Relaxed surfaces of Mg3Nb6O11 (P-3m1)

Miller indices refer to the conventional cell with roughly a = 6.0 Å, c = 7.5 Å. A slab's termination, or an adsorbate's site, needn't be the most stable one. Unless it was free, the lattice is the bulk crystal's, which may come from another functional.

A (12-33) slab (21 Mg, 42 Nb and 77 O atoms), relaxed in r2SCAN+rVV10 with the first 59 atoms held:
140
Lattice="9.5883 0 0 1.8995 15.8548 0 0 0 26.2241" pbc="T T F"
O 2.901 3.783 11.005
Nb 8.46 11.539 11.038
O 3.911 11.557 11.104
Nb 4.788 4.638 11.151
Nb 5.807 12.389 11.264
O 9.598 4.667 11.403
Mg 1.457 9.015 11.405
O 10.403 12.539 11.404
Mg 1.9 5.516 11.566
O 6.694 5.516 11.566
O 7.643 13.444 11.566
Mg 2.342 2.017 11.727
O 3.79 6.365 11.729
O 4.884 14.349 11.728
Nb 9.48 14.498 11.868
Nb 8.599 6.395 11.981
O 11.376 15.331 12.028
O 0.898 7.249 12.127
Nb 6.826 15.349 12.094
O 7.643 8.274 12.339
O 3.911 1.218 12.65
Nb 8.46 1.2 12.584
O 4.8 9.299 12.551
Nb 6.688 10.154 12.697
Nb 5.807 2.05 12.81
O 1.909 10.183 12.949
O 0.815 2.2 12.95
Mg 3.357 14.532 12.951
O 7.643 3.105 13.112
Mg 3.799 11.032 13.112
O 8.593 11.032 13.112
O 4.884 4.01 13.274
Mg 4.242 7.533 13.273
O 5.689 11.881 13.275
Nb 9.48 4.16 13.414
Nb 10.499 11.911 13.527
O 1.788 4.992 13.574
Nb 6.826 5.01 13.64
O 2.798 12.765 13.673
O 9.543 13.79 13.885
Nb 10.36 6.716 14.13
O 6.7 14.815 14.097
O 5.81 6.734 14.196
Nb 8.587 15.67 14.243
Nb 7.707 7.566 14.356
Mg 3.357 4.193 14.497
O 2.715 7.716 14.496
O 3.808 15.699 14.495
Mg 3.799 0.694 14.658
O 8.593 0.694 14.658
O 9.543 8.621 14.658
O 5.689 1.543 14.821
O 6.783 9.526 14.82
Mg 6.141 13.049 14.819
Nb 1.791 9.676 14.96
Nb 0.911 1.572 15.073
O 3.687 10.508 15.12
O 2.798 2.427 15.219
Nb 8.726 10.526 15.186
O 7.145 14.87 7.383
O 3.939 2.773 7.675
Nb 4.712 0.642 8.024
O 1.188 8.785 8.032
O 7.763 9.623 8.33
O 6.358 1.691 8.44
Nb 2.321 1.594 8.511
Nb 2.835 9.702 8.502
O 4.729 10.335 8.526
Mg 9.617 10.427 8.454
O 1.867 11.324 8.499
O 1.057 3.258 8.637
Nb 5.59 3.579 8.804
Mg 10.247 7.127 8.829
O 7.492 4.41 8.852
Nb 6.62 11.17 8.871
Mg 8.028 14.023 8.91
Nb 2.939 4.081 9.014
O 8.516 12.114 9.018
O 5.867 13.141 9.24
O 2.044 5.937 9.466
O 3.006 14.139 9.5
Nb 4.053 6.615 9.594
Nb 4.773 14.766 9.627
Nb 6.675 6.002 9.653
Mg 9.077 3.509 9.761
O 8.586 7.088 9.789
O 9.566 14.993 9.836
O 5.778 7.912 9.907
O 6.853 15.643 9.961
Mg 1.894 15.739 10.045
Mg 2.321 12.399 10.124
O 1.845 0.748 10.227
O 3.007 8.705 10.154
Nb 7.599 9.005 10.263
Nb 6.711 0.92 10.456
O 8.62 1.697 10.532
O 9.513 9.852 10.473
Nb 4.964 9.786 10.556
O 5.793 2.789 10.781
O 9.538 3.465 15.433
O 6.687 4.513 15.7
Nb 2.644 12.233 15.663
O 7.693 12.252 15.726
Nb 8.579 5.331 15.764
Nb 9.603 13.064 15.95
O 4.615 13.246 16.017
O 3.863 5.363 16.075
Mg 5.679 6.345 16.187
O 0.787 6.367 16.231
Mg 5.239 9.64 16.155
O 1.829 14.143 16.199
Mg 6.286 2.684 16.445
O 7.62 7.09 16.383
O 8.682 15.038 16.418
Nb 8.738 0.237 16.633
Nb 2.801 7.138 16.644
Nb 3.581 15.274 16.609
O 3.67 0.21 16.722
O 4.571 7.894 16.828
O 1.677 8.911 16.918
Nb 2.744 2.042 17.201
O 8.64 9.994 17.182
Mg 9.151 8.108 17.276
O 7.975 1.864 17.443
Nb 9.79 2.857 17.42
Nb 10.575 10.882 17.351
Mg 7.02 14.964 17.398
O 4.679 2.913 17.529
O 5.648 10.955 17.569
O 2.859 11.692 17.699
Mg 7.52 11.681 17.718
Nb 3.375 4.456 17.796
O 9.007 4.69 17.773
Nb 4.678 12.629 17.836
O 9.423 12.45 17.867
O 6.463 13.325 18.241
Nb 1.04 5.824 18.289
O 3.876 14.268 18.358
O 1.77 3.491 18.618
O 9.87 7.359 18.914

A (10-10) slab (6 Mg, 12 Nb and 22 O atoms), relaxed in r2SCAN+rVV10 with the first 14 atoms held:
40
Lattice="6.0354 0 0 0 7.4505 0 0 0 24.3625" pbc="T T F"
Nb 3.018 2.584 10.747
O 3.018 6.162 10.763
Mg 0 0.569 10.875
O 0 6.055 10.875
O 1.509 3.725 11.746
O 4.527 3.725 11.746
O 3.018 1.396 12.617
Mg 3.018 6.881 12.617
O 0 1.288 12.728
Nb 0 4.866 12.744
O 1.413 6.162 13.544
O 4.623 6.162 13.544
Nb 1.399 2.584 13.552
Nb 4.637 2.584 13.552
O 0 1.49 7.483
O 3.018 1.244 7.636
Nb 3.018 4.973 7.595
Mg 0 7.07 7.623
Nb 1.627 2.549 8.305
Nb 4.409 2.549 8.305
O 1.566 6.151 8.283
O 4.469 6.151 8.283
O 0 3.735 9.07
Mg 3.018 0.002 9.189
O 1.608 1.274 9.95
O 4.427 1.274 9.95
Nb 1.618 4.832 9.95
Nb 4.418 4.832 9.95
O 3.018 3.711 14.366
Mg 0 7.425 14.351
O 1.403 1.258 15.146
O 4.633 1.258 15.146
Nb 1.491 4.841 15.383
Nb 4.544 4.841 15.383
O 0 6.063 15.838
Mg 3.018 0.506 15.85
Nb 0 2.639 16.01
O 3.018 6.067 16.055
O 1.518 3.596 16.825
O 4.518 3.596 16.825

A (21-32) slab (18 Mg, 36 Nb and 66 O atoms), relaxed in r2SCAN+rVV10 with the first 52 atoms held:
120
Lattice="9.5883 0 0 -1.9903 14.0447 0 0 0 25.2585" pbc="T T F"
O 7.589 0.392 10.769
Nb 6.47 7.475 10.825
Nb 4.697 9.636 10.815
Nb 1.037 2.728 10.943
O 5.587 2.689 10.887
Mg 7.156 3.91 10.86
O 3.754 5.102 10.884
Mg 0.352 6.294 10.908
O 1.921 7.514 10.881
O 7.553 12.124 10.884
Nb 2.81 0.567 10.952
O -0.081 9.811 10.999
Nb 3.817 7.107 11.624
O 4.697 0.135 11.704
O 4.793 11.672 11.684
O 0.91 4.612 11.809
O 8.413 7.12 11.829
Mg 1.809 9.396 11.757
O 6.603 9.396 11.757
Nb -0.199 11.684 11.889
O 3.699 8.98 12.515
Nb 4.571 2.019 12.57
O 0.021 2.058 12.626
Nb 2.798 4.18 12.561
O 5.653 6.668 12.629
O 1.697 11.278 12.633
Mg 3.266 12.498 12.605
O -0.136 13.69 12.629
Mg 8.041 0.837 12.653
O 7.607 4.355 12.744
Nb -1.08 9.156 12.698
Nb 6.736 11.317 12.688
Nb 1.917 1.651 13.37
O 2.893 6.216 13.43
O 0.808 8.723 13.45
Mg -0.091 3.939 13.502
O 4.703 3.939 13.502
O 6.514 1.663 13.574
Nb 7.489 6.228 13.634
O 6.609 13.2 13.554
O 1.8 3.524 14.26
Nb 0.681 10.607 14.315
Nb -1.092 12.768 14.306
O 3.754 1.211 14.375
Nb 6.609 3.699 14.443
O -0.203 5.821 14.378
Nb 4.836 5.86 14.434
Mg 1.366 7.042 14.35
O 7.553 8.234 14.375
Mg 4.151 9.426 14.399
O 5.72 10.646 14.371
O 3.718 12.943 14.489
O 7.944 4.459 7.482
Nb 5.399 13.55 7.52
O -0.069 2.241 7.619
O 5.868 6.788 7.583
Nb 6.569 11.222 7.585
Mg 6.39 3.326 7.722
O -1.079 11.23 8.035
O 6.745 1.49 8.235
Mg 7.725 6.23 8.339
O 3 6.578 8.293
O 1.241 9.215 8.287
Nb 0.004 3.948 8.436
Nb 5.758 8.559 8.378
O 4.835 4.082 8.53
Nb 8.644 1.057 9.039
O -0.042 5.816 9.046
Mg -0.501 9.558 9.042
O 3.864 12.98 8.979
Nb 4.722 6.022 9.139
Nb 2.609 8.223 9.085
Nb -1.341 12.883 9.105
O 1.851 3.589 9.188
O 7.597 8.187 9.183
O 5.584 10.55 9.173
O 3.807 1.25 9.329
Mg 2.316 11.787 9.295
Mg 5.684 0.821 9.879
Nb 5.693 12.574 9.895
O 0.933 0.768 9.981
O 8.678 3.188 9.95
O 6.652 5.614 9.98
O 0.671 12.564 10.004
Nb 3.662 3.102 10.063
O 2.842 10.127 10.172
O 8.416 3.146 15.032
Nb 7.634 10.238 15.176
O 1.086 0.747 15.282
O 4.618 7.715 15.283
O 0.806 12.525 15.334
Nb 5.635 0.816 15.379
O 2.607 10.179 15.439
Mg 5.676 12.562 15.409
O 7.514 12.08 15.94
O 5.643 2.792 16.055
O 3.725 5.133 16.115
O -0.112 9.764 16.107
Nb 2.759 12.315 16.091
Nb 3.083 0.44 16.159
Mg 9.192 1.752 16.159
Mg 2.223 3.793 16.2
Nb 6.606 7.366 16.165
O 7.46 0.391 16.325
Nb 8.531 4.833 16.31
O 1.681 7.216 16.323
Nb 1.624 9.04 16.687
O 6.453 9.282 16.742
O 8.281 6.705 16.77
O 0.402 3.644 16.855
Nb 5.699 4.762 16.91
Mg 3.63 6.997 16.96
O 4.504 11.777 17.032
O 2.833 2.096 17.22
Mg 4.852 9.944 17.512
Nb 4.738 2.116 17.696
O 5.472 6.603 17.668
O 3.27 8.858 17.725
Nb 3.915 13.847 17.727
O 7.382 4.278 17.779

A (0001) slab (18 Mg, 36 Nb and 66 O atoms), relaxed in r2SCAN+rVV10 with the first 46 atoms held:
120
Lattice="6.0354 0 0 0 10.4537 0 0 0 37.1314" pbc="T T F"
Mg 3.018 1.742 14.271
Mg 0 6.969 14.271
Mg 0 0 14.84
Mg 3.018 5.227 14.84
Mg 0 3.485 15.41
Mg 3.018 8.711 15.41
O 0 1.631 16.129
O 1.605 4.411 16.129
O 4.43 4.411 16.129
O 3.018 6.858 16.129
O 1.413 9.638 16.129
O 4.623 9.638 16.129
O 3.018 1.742 16.236
O 0 6.969 16.236
Nb 1.399 0.807 17.425
Nb 4.637 0.807 17.425
Nb 3.018 3.612 17.425
Nb 1.619 6.034 17.425
Nb 4.416 6.034 17.425
Nb 0 8.839 17.425
O 3.018 0 18.566
O 1.509 2.613 18.566
O 4.527 2.613 18.566
O 0 5.227 18.566
O 1.509 7.84 18.566
O 4.527 7.84 18.566
Nb 0 1.615 19.706
Nb 1.619 4.419 19.706
Nb 4.416 4.419 19.706
Nb 3.018 6.842 19.706
Nb 1.399 9.646 19.706
Nb 4.637 9.646 19.706
O 0 3.485 20.895
O 3.018 8.711 20.895
O 1.413 0.816 21.003
O 4.623 0.816 21.003
O 3.018 3.596 21.003
O 1.605 6.042 21.003
O 4.43 6.042 21.003
O 0 8.823 21.003
Mg 3.018 1.742 21.721
Mg 0 6.969 21.721
Mg 0 0 22.291
Mg 3.018 5.227 22.291
Mg 0 3.485 22.86
Mg 3.018 8.711 22.86
Mg 0 10.426 7.436
Mg 0 3.456 8.309
Mg 3.018 8.736 8.314
O 0 1.571 8.612
O 1.378 9.656 8.63
O 4.657 9.656 8.63
O 1.562 4.375 8.758
O 4.474 4.375 8.758
O 3.018 6.927 8.774
O 3.018 1.713 8.945
O 0 6.991 8.938
Nb 3.018 3.618 9.923
Nb 1.621 6.025 9.924
Nb 4.415 6.025 9.924
Nb 1.418 0.822 10.001
Nb 4.617 0.822 10.001
Nb 0 8.797 10.005
O 1.497 2.605 11.127
O 4.538 2.605 11.127
O 0 5.222 11.137
O 1.514 7.855 11.128
O 4.521 7.855 11.128
O 3.018 10.43 11.11
Nb 1.621 4.427 12.249
Nb 4.414 4.427 12.249
Nb 0 1.62 12.264
Nb 3.018 6.834 12.251
Nb 1.397 9.641 12.265
Nb 4.638 9.641 12.265
O 0 3.487 13.439
O 3.018 8.71 13.442
O 1.414 0.813 13.561
O 4.621 0.813 13.561
O 3.018 3.593 13.551
O 1.605 6.046 13.55
O 4.43 6.046 13.55
O 0 8.824 13.562
O 0 1.634 23.581
O 1.604 4.414 23.571
O 4.432 4.414 23.571
O 3.018 6.856 23.57
O 1.412 9.635 23.581
O 4.623 9.635 23.581
O 3.018 1.74 23.692
O 0 6.971 23.689
Nb 1.396 0.8 24.883
Nb 4.639 0.8 24.883
Nb 3.018 3.607 24.868
Nb 1.621 6.04 24.867
Nb 4.415 6.04 24.867
Nb 0 8.847 24.881
O 3.018 0.005 25.994
O 1.52 2.622 26.004
O 4.515 2.622 26.004
O 0 5.251 26.021
O 1.504 7.825 26.003
O 4.532 7.825 26.003
Nb 1.6 4.405 27.13
Nb 4.436 4.405 27.13
Nb 3.018 6.884 27.126
Nb 0 1.609 27.208
Nb 1.397 9.655 27.207
Nb 4.638 9.655 27.207
O 0 3.514 28.186
O 3.018 8.69 28.194
O 1.456 0.852 28.373
O 4.579 0.852 28.373
O 0 8.753 28.357
O 3.018 3.656 28.519
O 1.639 6.025 28.501
O 4.396 6.025 28.501
Mg 3.018 1.771 28.823
Mg 0 6.944 28.818
Mg 3.018 5.254 29.696
